Relaxed surfaces of SbSeMn2Pt2 (P-4m2)

Miller indices refer to the conventional cell with roughly a = 4.3 Å, c = 6.1 Å. A slab's termination, or an adsorbate's site, needn't be the most stable one. Unless it was free, the lattice is the bulk crystal's, which may come from another functional.

A (110) slab (8 Mn, 8 Pt, 4 Sb and 4 Se atoms, net moment 35.8 μB), relaxed in r2SCAN:
24
Lattice="6.1672 0 0 0 6.1757 0 0 0 26.6143" pbc="T T F"
Se 0.634 2.278 7.672
Sb 3.413 5.647 8.739
Mn 0.085 0.131 8.779
Mn 2.769 2.835 8.778
Pt 5.261 3.77 8.877
Pt 4.427 1.451 10.244
Pt 1.436 4.684 10.274
Mn 5.95 3.112 11.589
Mn 2.915 0.017 11.809
Se 2.89 3.056 11.813
Sb 5.996 6.162 11.806
Pt 1.352 1.601 13.292
Pt 4.436 4.575 13.322
Sb 2.913 0.014 14.808
Se 5.974 3.12 14.801
Mn 5.999 6.159 14.805
Mn 2.867 3.064 15.026
Pt 4.52 1.492 16.341
Pt 1.343 4.725 16.37
Pt 2.177 2.405 17.738
Mn 5.853 3.341 17.836
Mn 3.169 6.045 17.835
Sb 0.33 0.529 17.875
Se 3.717 3.898 18.942

A (110) slab (8 Mn, 8 Pt, 4 Sb and 4 Se atoms, net moment 37 μB), relaxed in r2SCAN with the first 12 atoms held:
24
Lattice="6.1672 0 0 0 6.1757 0 0 0 25.0725" pbc="T T F"
Mn 0 0 10.224
Sb 3.084 0 10.224
Se 0 3.088 10.224
Mn 3.084 3.088 10.224
Pt 4.625 1.542 11.765
Pt 1.542 4.634 11.765
Sb 0 0 13.307
Mn 3.084 0 13.307
Mn 0 3.088 13.307
Se 3.084 3.088 13.307
Pt 1.542 1.542 14.849
Pt 4.625 4.634 14.849
Sb 0 0 7.001
Mn 3.084 0 7.232
Mn 0 3.088 7.249
Se 3.084 3.088 7.234
Pt 1.53 1.509 8.683
Pt 4.637 4.667 8.683
Mn 0 0 16.303
Mn 3.084 3.088 16.299
Sb 3.084 0 16.496
Se 0 3.088 16.474
Pt 4.674 1.609 17.646
Pt 1.493 4.567 17.646
